Computed properties of IrGe2 (I4/mcm)

IrGe2 was derived from IrGe2 (Fm-3m; itself a constructed crystal) by relaxing it anew from a structure of space group I4/mcm.

How was it computed?
r2SCAN: meta-GGA DFT (our DFT code), gave the structure
HSE06: hybrid DFT (our DFT code), relaxed for itself
PBEsol: plane-wave DFT (our DFT code), relaxed for itself

Computing times, on virtual CPUs of a shared AMD EPYC server
Method | k-points | One run
r2SCAN (our DFT code) | 9×9×9 | 35 s on 1 CPU
r2SCAN (VASP) | 9×9×9 | not given
PBEsol (our DFT code) | 9×9×9 | 31 s on 1 CPU
LAK (VASP) | 9×9×9 | not given
MS-PBEl (VASP) | 9×9×9 | not given
HSE06 (our DFT code) | 7×7×7 | 36 s on 4 CPUs
HISS+SOC (our DFT code) | 7×7×7 | 91 s on 16 CPUs
One run is the wall time to compute the 6-atom cell from scratch, at fixed geometry with those k-points, plus any analysis of its bands, orbitals and charges, which differs between methods.

A machine-learned potential finds that this structure, once disturbed, distorts and gains at least 21 meV per atom. HSE06 tends to make a metal's bands too wide and its moments too large, so a GGA is often nearer to measurement. The density of states is a broadened average over interpolated bands, and can be 20% or more from the value at the Fermi level itself.

Where are the atoms?
The crystal is tetragonal (I4/mcm). Its primitive cell in POSCAR format:
IrGe2
1.0
-2.9312 2.9312 2.7716
2.9312 -2.9312 2.7716
2.9312 2.9312 -2.7716
Ge Ir
4 2
Direct
0.6505 0.1505 0.801
0.3495 0.8495 0.199
0.1505 0.3495 0.5
0.8495 0.6505 0.5
0.25 0.25 0
0.75 0.75 0

What does the calculation predict?
Method | Formation energy (eV/atom) | Volume per atom (Å³) | Bulk modulus (GPa) | Density of states at E_F (states/eV per atom)
r2SCAN | −0.112 | 15.88 | n/a | 0.33
HSE06 | −0.235 | 15.69 | 183 | 0.29
PBEsol | −0.218 | 15.71 | 175 | 0.35

It has no band gap in r2SCAN, and the states at the Fermi level are mainly Ge p and Ir d. It has none in HSE06 or HISS+SOC either.

What is known of its stability?
At 0 K, PBEsol finds no imaginary vibration at the zone centre, though the machine-learned potential PET-OMat-S finds it unstable, with imaginary vibration in a supercell of 48 atoms (down to 59i cm⁻¹). In r2SCAN another structure, of space group Fm-3m, lies 102 meV/atom lower.